Monoclinic AgGa2S3Br from first principles

This crystal was derived from AgGa2S3I (Cm; itself a constructed crystal) by replacing I by Br.

How was it computed?
We optimised the atoms and lattice with plane-wave r2SCAN in VASP, keeping the symmetry. We then ran the hybrid HSE06 (VASP) on the result. For comparison we relaxed it with PBEsol (GPAW).

Computing times, on virtual CPUs of a shared Intel Xeon server
Method | k-points | One run
r2SCAN (VASP) | 7×7×4 | not given
r2SCAN (GPAW) | 7×7×4 | 4.2 min on 8 CPUs
PBEsol (GPAW) | 7×7×4 | 2.9 min on 2 CPUs
SCAN (GPAW) | 7×7×4 | 6.8 min on 4 CPUs
DD-r2SCANH (VASP) | 4×4×2 | not given
HSE06 (VASP) | 4×4×2 | not given
One run is the wall time to compute the 7-atom cell from scratch, at fixed geometry with those k-points, plus any analysis of its bands, orbitals and charges, which differs between methods. One run of DD-r2SCANH (VASP) leaves out the run for its permittivity.

The formation energy's elemental references include the Br2 molecule and the S8 molecule.

What does the calculation predict?
Property | Method and value
Band gap (eV) | r2SCAN gives 1.77, HSE06 gives 2.53, PBEsol gives 1.09
Formation energy (eV/atom) | r2SCAN gives −0.763, PBEsol gives −0.634
Volume per atom (Å³) | r2SCAN gives 23.88, PBEsol gives 23.44
Bulk modulus (GPa) | r2SCAN gives 38
Harmonic-mean electron mass (m_e) | r2SCAN gives 0.255
Shear modulus (GPa) | r2SCAN gives 17

In r2SCAN the gap is nearly direct; the valence edge is mainly S p and Ag d; the conduction edge is mainly Ga s and S s.

What is known of its stability?
At 0 K, the machine-learned potential PET-MAD-S 1.6 finds no imaginary vibration in a supercell of 56 atoms.

Where are the atoms?
The crystal is monoclinic (Cm). Its primitive cell in fractional coordinates:
a, b, c = 6.579, 6.579, 7.251 Å; α, β, γ = 98.73°, 98.73°, 32.64°
S 0.5545 0.5545 0.2358
S 0.3022 0.3022 0.4632
S 0.0481 0.0481 0.6801
Ga 0.7354 0.7354 0.2902
Ga 0.4905 0.4905 0.5128
Ag 0.9977 0.9977 0.9921
Br 0.7777 0.7777 0.9862

Ag has 1 Br at 2.77 and 3 S at 2.44 to 2.58 Å.